Relaxed structures from a DFT study of the reaction GeH4(g) → GeH3* + H* (dissociative adsorption; GeH3 goes to the Ge atom and H to the Sn atom) at the two atoms of one dimer (bare Ge and bare Sn) on otherwise H-covered Ge(001)-2×1

They can include metastable forms and reference structures, such as a clean host or a free molecule. Learned potentials proposed many of the starting structures, and made any amorphous part.

A slab (Ge112H50Sn), relaxed in r2SCAN+rVV10 with the first 64 atoms held:
163
Lattice="16.001 0 0 0 16.001 0 0 0 25" pbc="T T F"
H 2 0.829 6
H 6 0.829 6
H 10.001 0.829 6
H 14.001 0.829 6
H 2 3.171 6
H 6 3.171 6
H 10.001 3.171 6
H 14.001 3.171 6
H 2 4.829 6
H 6 4.829 6
H 10.001 4.829 6
H 14.001 4.829 6
H 2 7.171 6
H 6 7.171 6
H 10.001 7.171 6
H 14.001 7.171 6
H 2 8.83 6
H 6 8.83 6
H 10.001 8.83 6
H 14.001 8.83 6
H 2 11.172 6
H 6 11.172 6
H 10.001 11.172 6
H 14.001 11.172 6
H 2 12.83 6
H 6 12.83 6
H 10.001 12.83 6
H 14.001 12.83 6
H 2 15.172 6
H 6 15.172 6
H 10.001 15.172 6
H 14.001 15.172 6
Ge 2 2 7
Ge 6 2 7
Ge 10.001 2 7
Ge 14.001 2 7
Ge 2 6 7
Ge 6 6 7
Ge 10.001 6 7
Ge 14.001 6 7
Ge 2 10.001 7
Ge 6 10.001 7
Ge 10.001 10.001 7
Ge 14.001 10.001 7
Ge 2 14.001 7
Ge 6 14.001 7
Ge 10.001 14.001 7
Ge 14.001 14.001 7
Ge 0 2 8.414
Ge 4 2 8.414
Ge 8.001 2 8.414
Ge 12.001 2 8.414
Ge 0 6 8.414
Ge 4 6 8.414
Ge 8.001 6 8.414
Ge 12.001 6 8.414
Ge 0 10.001 8.414
Ge 4 10.001 8.414
Ge 8.001 10.001 8.414
Ge 12.001 10.001 8.414
Ge 0 14.001 8.414
Ge 4 14.001 8.414
Ge 8.001 14.001 8.414
Ge 12.001 14.001 8.414
Ge 4.032 0 9.823
Ge 7.967 0 9.821
Ge 12.033 0 9.821
Ge 15.971 0 9.82
Ge 4.03 4 9.821
Ge 7.973 4.003 9.828
Ge 12.029 4 9.823
Ge 15.968 3.999 9.82
Ge 4.028 8 9.821
Ge 7.976 8.001 9.824
Ge 12.04 8.001 9.822
Ge 15.963 8.001 9.823
Ge 4.029 12.001 9.821
Ge 7.973 11.998 9.828
Ge 12.028 12 9.824
Ge 15.968 12.002 9.82
Ge 2 0 11.149
Ge 9.999 -0.001 11.143
Ge 1.999 3.999 11.147
Ge 1.997 8.001 11.147
Ge 10.009 8 11.15
Ge 1.999 12.002 11.147
Ge 10.003 4.007 11.164
Ge 10.002 11.991 11.166
Ge 6 0 11.322
Ge 14.004 0 11.315
Ge 5.997 3.996 11.319
Ge 14 3.999 11.314
Ge 6.001 8.001 11.312
Ge 14.002 8 11.33
Ge 5.997 12.005 11.318
Ge 14 12.002 11.313
Ge 1.998 2.001 12.512
Ge 10.002 1.996 12.51
Ge 1.994 6 12.509
Ge 10.049 6.017 12.535
Ge 1.995 10.001 12.51
Ge 10.047 9.981 12.54
Ge 1.998 14.001 12.512
Ge 10.002 14.004 12.51
Ge 6.001 2 12.787
Ge 13.998 1.998 12.774
Ge 5.985 6.003 12.774
Ge 13.977 5.986 12.779
Ge 5.984 9.998 12.773
Ge 13.977 10.015 12.779
Ge 6 14.001 12.786
Ge 13.998 14.003 12.774
Ge 0.098 10.011 14.05
Ge 0.113 2 14.068
Ge 3.88 2 14.072
Ge 8.121 1.999 14.073
Ge 11.885 1.99 14.066
Ge 0.098 5.991 14.05
Ge 3.87 6.001 14.078
Ge 8.11 5.973 14.052
Ge 11.908 6.066 14.135
Ge 11.909 9.935 14.137
Ge 3.871 10.001 14.079
Ge 8.105 10.027 14.06
Ge 0.113 14.002 14.068
Ge 3.88 14.002 14.072
Ge 8.121 14.002 14.073
Ge 11.885 14.01 14.066
Ge 8.977 7.999 15.127
Ge 0.748 0 15.33
Ge 3.243 0 15.334
Ge 8.76 0 15.336
Ge 11.255 0 15.33
Ge 0.742 4.004 15.327
Ge 3.238 3.998 15.334
Ge 8.792 3.994 15.327
Ge 11.289 4.005 15.301
Ge 0.699 8.001 15.304
Ge 3.186 8.001 15.321
Ge 0.742 11.998 15.327
Ge 3.238 12.004 15.335
Ge 8.791 12.007 15.329
Ge 11.289 11.997 15.301
Sn 11.596 8.001 16.002
H 6.012 6.774 16.573
H 0.213 -0.001 16.773
H 3.779 0.001 16.776
H 8.222 -0.001 16.778
H 11.79 0.001 16.772
H 0.207 4.006 16.77
H 3.775 4.004 16.778
H 8.233 4.021 16.763
H 11.785 3.97 16.759
H 0.18 8 16.752
H 3.66 8.003 16.791
H 6.049 9.299 16.788
H 0.207 11.995 16.77
H 3.775 11.999 16.778
H 8.233 11.983 16.765
H 11.785 12.033 16.759
H 8.155 7.99 16.886
Ge 6.614 7.977 17.27
H 6.605 7.846 18.785

A slab (Ge112H50Sn), relaxed in r2SCAN+rVV10 with the first 64 atoms held:
163
Lattice="16.001 0 0 0 16.001 0 0 0 25" pbc="T T F"
H 2 0.829 6
H 6 0.829 6
H 10.001 0.829 6
H 14.001 0.829 6
H 2 3.171 6
H 6 3.171 6
H 10.001 3.171 6
H 14.001 3.171 6
H 2 4.829 6
H 6 4.829 6
H 10.001 4.829 6
H 14.001 4.829 6
H 2 7.171 6
H 6 7.171 6
H 10.001 7.171 6
H 14.001 7.171 6
H 2 8.83 6
H 6 8.83 6
H 10.001 8.83 6
H 14.001 8.83 6
H 2 11.172 6
H 6 11.172 6
H 10.001 11.172 6
H 14.001 11.172 6
H 2 12.83 6
H 6 12.83 6
H 10.001 12.83 6
H 14.001 12.83 6
H 2 15.172 6
H 6 15.172 6
H 10.001 15.172 6
H 14.001 15.172 6
Ge 2 2 7
Ge 6 2 7
Ge 10.001 2 7
Ge 14.001 2 7
Ge 2 6 7
Ge 6 6 7
Ge 10.001 6 7
Ge 14.001 6 7
Ge 2 10.001 7
Ge 6 10.001 7
Ge 10.001 10.001 7
Ge 14.001 10.001 7
Ge 2 14.001 7
Ge 6 14.001 7
Ge 10.001 14.001 7
Ge 14.001 14.001 7
Ge 0 2 8.414
Ge 4 2 8.414
Ge 8.001 2 8.414
Ge 12.001 2 8.414
Ge 0 6 8.414
Ge 4 6 8.414
Ge 8.001 6 8.414
Ge 12.001 6 8.414
Ge 0 10.001 8.414
Ge 4 10.001 8.414
Ge 8.001 10.001 8.414
Ge 12.001 10.001 8.414
Ge 0 14.001 8.414
Ge 4 14.001 8.414
Ge 8.001 14.001 8.414
Ge 12.001 14.001 8.414
Ge 4.031 0 9.822
Ge 7.968 0 9.82
Ge 12.035 -0.001 9.82
Ge 15.971 0 9.82
Ge 4.028 3.999 9.819
Ge 7.975 4.003 9.827
Ge 12.031 4.002 9.826
Ge 15.967 4 9.822
Ge 4.027 8 9.82
Ge 7.977 8 9.823
Ge 12.041 8 9.824
Ge 15.963 8.001 9.824
Ge 4.026 12.002 9.819
Ge 7.974 11.998 9.827
Ge 12.029 11.998 9.827
Ge 15.965 12.002 9.821
Ge 2 0.001 11.149
Ge 1.998 4.001 11.148
Ge 1.997 8.001 11.147
Ge 1.996 12.003 11.146
Ge 10.001 15.998 11.14
Ge 10.003 4.008 11.165
Ge 10.009 7.998 11.152
Ge 10 11.989 11.169
Ge 6 0 11.318
Ge 14.006 0 11.316
Ge 5.997 3.993 11.312
Ge 14.002 4.004 11.321
Ge 6.001 8 11.309
Ge 14.003 8 11.335
Ge 5.995 12.011 11.31
Ge 14 11.997 11.322
Ge 1.999 2.001 12.512
Ge 10.006 1.993 12.506
Ge 1.998 6.001 12.511
Ge 10.051 6.018 12.541
Ge 1.994 10.002 12.508
Ge 10.048 9.976 12.545
Ge 1.998 14.002 12.512
Ge 10.003 14.005 12.51
Ge 6 2 12.781
Ge 14.001 1.998 12.775
Ge 5.985 5.998 12.764
Ge 13.981 5.993 12.794
Ge 5.979 10.005 12.757
Ge 13.979 10.008 12.793
Ge 6 14.003 12.783
Ge 13.999 14.003 12.776
Ge 8.101 5.971 14.05
Ge 8.089 10.04 14.049
Ge 0.116 2.001 14.07
Ge 3.883 2 14.07
Ge 8.122 1.996 14.062
Ge 11.887 1.989 14.065
Ge 0.111 5.999 14.063
Ge 3.88 6 14.073
Ge 11.905 6.071 14.147
Ge 0.108 10.005 14.062
Ge 3.875 10.007 14.067
Ge 0.115 14.002 14.07
Ge 3.881 14.003 14.07
Ge 8.12 14.005 14.069
Ge 11.885 14.01 14.066
Ge 11.904 9.93 14.15
Ge 8.942 8.01 15.114
Ge 0.751 0.001 15.331
Ge 3.246 0.001 15.332
Ge 8.758 0.002 15.333
Ge 11.254 0 15.33
Ge 0.75 4.004 15.329
Ge 3.246 3.999 15.331
Ge 8.792 3.987 15.319
Ge 11.289 4.002 15.301
Ge 0.741 8.003 15.322
Ge 3.236 8.006 15.323
Ge 0.749 11.999 15.329
Ge 3.244 12.005 15.331
Ge 8.786 12.012 15.326
Ge 11.284 11.998 15.304
Sn 11.553 7.999 16.018
H 7.776 8.182 16.708
H 0.218 0.001 16.774
H 3.784 0.002 16.774
H 8.218 0.004 16.774
H 11.787 0.001 16.773
H 0.22 4.002 16.774
H 3.785 4.004 16.774
H 8.232 3.988 16.754
H 11.776 3.962 16.762
H 0.217 8.002 16.769
H 3.766 8.014 16.771
H 0.217 11.998 16.773
H 3.785 11.998 16.772
H 8.225 11.986 16.76
H 11.775 12.038 16.763
H 6.085 6.365 16.857
Ge 7.043 7.192 17.693
H 8.126 6.352 18.341
H 6.328 8.089 18.69

A slab (Ge112H50Sn), relaxed in r2SCAN+rVV10 with the first 64 atoms held:
163
Lattice="16.001 0 0 0 16.001 0 0 0 25" pbc="T T F"
H 2 0.829 6
H 6 0.829 6
H 10.001 0.829 6
H 14.001 0.829 6
H 2 3.171 6
H 6 3.171 6
H 10.001 3.171 6
H 14.001 3.171 6
H 2 4.829 6
H 6 4.829 6
H 10.001 4.829 6
H 14.001 4.829 6
H 2 7.171 6
H 6 7.171 6
H 10.001 7.171 6
H 14.001 7.171 6
H 2 8.83 6
H 6 8.83 6
H 10.001 8.83 6
H 14.001 8.83 6
H 2 11.172 6
H 6 11.172 6
H 10.001 11.172 6
H 14.001 11.172 6
H 2 12.83 6
H 6 12.83 6
H 10.001 12.83 6
H 14.001 12.83 6
H 2 15.172 6
H 6 15.172 6
H 10.001 15.172 6
H 14.001 15.172 6
Ge 2 2 7
Ge 6 2 7
Ge 10.001 2 7
Ge 14.001 2 7
Ge 2 6 7
Ge 6 6 7
Ge 10.001 6 7
Ge 14.001 6 7
Ge 2 10.001 7
Ge 6 10.001 7
Ge 10.001 10.001 7
Ge 14.001 10.001 7
Ge 2 14.001 7
Ge 6 14.001 7
Ge 10.001 14.001 7
Ge 14.001 14.001 7
Ge 0 2 8.414
Ge 4 2 8.414
Ge 8.001 2 8.414
Ge 12.001 2 8.414
Ge 0 6 8.414
Ge 4 6 8.414
Ge 8.001 6 8.414
Ge 12.001 6 8.414
Ge 0 10.001 8.414
Ge 4 10.001 8.414
Ge 8.001 10.001 8.414
Ge 12.001 10.001 8.414
Ge 0 14.001 8.414
Ge 4 14.001 8.414
Ge 8.001 14.001 8.414
Ge 12.001 14.001 8.414
Ge 4.03 0 9.822
Ge 7.965 0 9.82
Ge 12.032 0 9.822
Ge 15.97 0 9.821
Ge 4.029 3.999 9.821
Ge 7.97 4.001 9.823
Ge 12.027 4.001 9.825
Ge 15.972 3.998 9.819
Ge 4.034 8 9.823
Ge 7.974 8.001 9.828
Ge 12.032 8 9.825
Ge 15.968 8.001 9.825
Ge 4.03 12.002 9.821
Ge 7.971 12 9.823
Ge 12.028 11.999 9.825
Ge 15.972 12.003 9.819
Ge 2 0 11.149
Ge 9.996 0 11.143
Ge 1.999 3.999 11.149
Ge 2.001 8 11.15
Ge 2 12.001 11.149
Ge 9.997 4.008 11.159
Ge 10.006 8.001 11.162
Ge 9.998 11.992 11.16
Ge 5.998 0 11.319
Ge 14.003 0 11.317
Ge 5.997 3.997 11.315
Ge 14.004 3.994 11.312
Ge 6.002 8.001 11.323
Ge 13.999 8 11.326
Ge 5.998 12.004 11.315
Ge 14.004 12.006 11.312
Ge 1.999 2 12.513
Ge 9.997 1.997 12.508
Ge 2 6 12.512
Ge 10.003 6.007 12.536
Ge 2.002 10.001 12.513
Ge 10.005 9.993 12.539
Ge 1.999 14.001 12.512
Ge 9.996 14.003 12.508
Ge 5.998 2 12.781
Ge 14.001 1.997 12.78
Ge 5.998 5.993 12.778
Ge 14.01 5.987 12.775
Ge 5.998 10.008 12.778
Ge 14.012 10.013 12.776
Ge 5.998 14.002 12.781
Ge 14.001 14.003 12.78
Ge 0.117 2 14.073
Ge 3.881 1.999 14.072
Ge 8.116 1.999 14.069
Ge 11.881 1.979 14.064
Ge 11.907 5.941 14.071
Ge 0.12 5.998 14.073
Ge 3.882 5.998 14.071
Ge 8.105 5.997 14.082
Ge 0.122 10.004 14.072
Ge 3.884 10.002 14.072
Ge 8.106 10.004 14.082
Ge 11.91 10.061 14.076
Ge 0.117 14.001 14.072
Ge 3.881 14.001 14.072
Ge 8.116 14.003 14.07
Ge 11.88 14.022 14.063
Ge 0.752 -0.001 15.334
Ge 3.247 -0.001 15.333
Ge 8.749 0.001 15.333
Ge 11.243 -0.001 15.333
Ge 0.753 3.999 15.335
Ge 3.248 3.999 15.334
Ge 8.753 3.993 15.335
Ge 11.25 3.961 15.328
Ge 0.753 8.001 15.33
Ge 3.249 8 15.33
Ge 0.753 12.003 15.334
Ge 3.248 12.002 15.334
Ge 8.753 12.007 15.336
Ge 11.25 12.042 15.329
Ge 8.614 8.001 15.39
Sn 11.283 7.999 15.562
H 0.216 -0.001 16.776
H 3.783 -0.001 16.775
H 8.212 0.001 16.775
H 11.785 -0.001 16.772
H 0.216 4 16.777
H 3.785 4.001 16.775
H 8.222 3.984 16.78
H 11.789 3.973 16.769
H 0.218 8.001 16.773
H 3.783 8 16.773
H 7.931 8 16.768
H 0.215 12 16.776
H 3.784 12.004 16.776
H 8.222 12.014 16.78
H 11.789 12.038 16.77
H 13.746 7.621 17.925
Ge 12.256 7.951 17.979
H 12.074 9.306 18.657
H 11.547 6.886 18.811

A slab (Ge112H50Sn), relaxed in r2SCAN+rVV10 with the first 64 atoms held:
163
Lattice="16.001 0 0 0 16.001 0 0 0 25" pbc="T T F"
H 2 0.829 6
H 6 0.829 6
H 10.001 0.829 6
H 14.001 0.829 6
H 2 3.171 6
H 6 3.171 6
H 10.001 3.171 6
H 14.001 3.171 6
H 2 4.829 6
H 6 4.829 6
H 10.001 4.829 6
H 14.001 4.829 6
H 2 7.171 6
H 6 7.171 6
H 10.001 7.171 6
H 14.001 7.171 6
H 2 8.83 6
H 6 8.83 6
H 10.001 8.83 6
H 14.001 8.83 6
H 2 11.172 6
H 6 11.172 6
H 10.001 11.172 6
H 14.001 11.172 6
H 2 12.83 6
H 6 12.83 6
H 10.001 12.83 6
H 14.001 12.83 6
H 2 15.172 6
H 6 15.172 6
H 10.001 15.172 6
H 14.001 15.172 6
Ge 2 2 7
Ge 6 2 7
Ge 10.001 2 7
Ge 14.001 2 7
Ge 2 6 7
Ge 6 6 7
Ge 10.001 6 7
Ge 14.001 6 7
Ge 2 10.001 7
Ge 6 10.001 7
Ge 10.001 10.001 7
Ge 14.001 10.001 7
Ge 2 14.001 7
Ge 6 14.001 7
Ge 10.001 14.001 7
Ge 14.001 14.001 7
Ge 0 2 8.414
Ge 4 2 8.414
Ge 8.001 2 8.414
Ge 12.001 2 8.414
Ge 0 6 8.414
Ge 4 6 8.414
Ge 8.001 6 8.414
Ge 12.001 6 8.414
Ge 0 10.001 8.414
Ge 4 10.001 8.414
Ge 8.001 10.001 8.414
Ge 12.001 10.001 8.414
Ge 0 14.001 8.414
Ge 4 14.001 8.414
Ge 8.001 14.001 8.414
Ge 12.001 14.001 8.414
Ge 4.029 0 9.822
Ge 7.965 0 9.819
Ge 12.031 0 9.822
Ge 15.969 0 9.821
Ge 4.029 3.999 9.82
Ge 7.97 4.001 9.824
Ge 12.029 4 9.824
Ge 15.972 3.999 9.82
Ge 4.033 8 9.822
Ge 7.974 8.001 9.828
Ge 12.034 8 9.824
Ge 15.968 8.001 9.826
Ge 4.029 12.002 9.82
Ge 7.97 12 9.823
Ge 12.029 12 9.824
Ge 15.972 12.002 9.82
Ge 1.999 0 11.149
Ge 9.995 0 11.142
Ge 2 4 11.149
Ge 2.002 8 11.15
Ge 2 12.001 11.149
Ge 9.999 4.008 11.158
Ge 10.009 8.001 11.16
Ge 9.999 11.994 11.157
Ge 5.997 0 11.318
Ge 14.002 0 11.318
Ge 5.997 3.997 11.314
Ge 14.003 3.995 11.313
Ge 6 8.001 11.321
Ge 13.998 8 11.328
Ge 5.997 12.004 11.314
Ge 14.004 12.006 11.313
Ge 1.998 2 12.513
Ge 9.995 1.997 12.507
Ge 2.003 6 12.512
Ge 10.01 6.007 12.534
Ge 2.004 10.001 12.513
Ge 10.011 9.995 12.532
Ge 1.998 14.001 12.513
Ge 9.995 14.004 12.507
Ge 5.996 1.999 12.779
Ge 14 1.998 12.781
Ge 5.997 5.993 12.775
Ge 14.01 5.988 12.778
Ge 5.997 10.008 12.775
Ge 14.011 10.013 12.778
Ge 5.996 14.001 12.779
Ge 14 14.003 12.781
Ge 0.117 2 14.073
Ge 3.881 1.999 14.071
Ge 8.113 2 14.068
Ge 11.877 1.978 14.063
Ge 11.907 5.934 14.081
Ge 0.122 5.997 14.071
Ge 3.884 5.998 14.073
Ge 8.107 6.006 14.068
Ge 0.122 10.004 14.071
Ge 3.885 10.001 14.074
Ge 8.109 9.996 14.066
Ge 11.908 10.067 14.081
Ge 0.117 14.001 14.073
Ge 3.881 14.001 14.071
Ge 8.113 14.002 14.068
Ge 11.877 14.022 14.063
Ge 0.752 0 15.333
Ge 3.247 0 15.333
Ge 8.745 0.001 15.332
Ge 11.239 0 15.332
Ge 0.754 3.999 15.334
Ge 3.25 3.999 15.334
Ge 8.745 4 15.329
Ge 11.241 3.954 15.33
Ge 0.751 8 15.329
Ge 3.247 8 15.332
Ge 0.755 12.002 15.335
Ge 3.25 12.001 15.335
Ge 8.745 12.001 15.328
Ge 11.241 12.046 15.331
Ge 8.582 8.002 15.406
Sn 11.252 8 15.543
H 0.217 -0.001 16.776
H 3.784 0 16.774
H 8.208 0 16.774
H 11.781 0 16.771
H 0.217 4 16.776
H 3.787 3.999 16.776
H 8.214 3.994 16.774
H 11.778 3.962 16.772
H 0.216 7.999 16.772
H 3.772 7.999 16.778
H 0.217 12 16.776
H 3.787 12.003 16.777
H 8.212 12.004 16.772
H 11.777 12.04 16.773
H 11.856 8.001 17.156
Ge 7.349 8.015 17.493
H 6.408 9.218 17.515
H 6.513 6.741 17.6
H 8.28 8.097 18.7
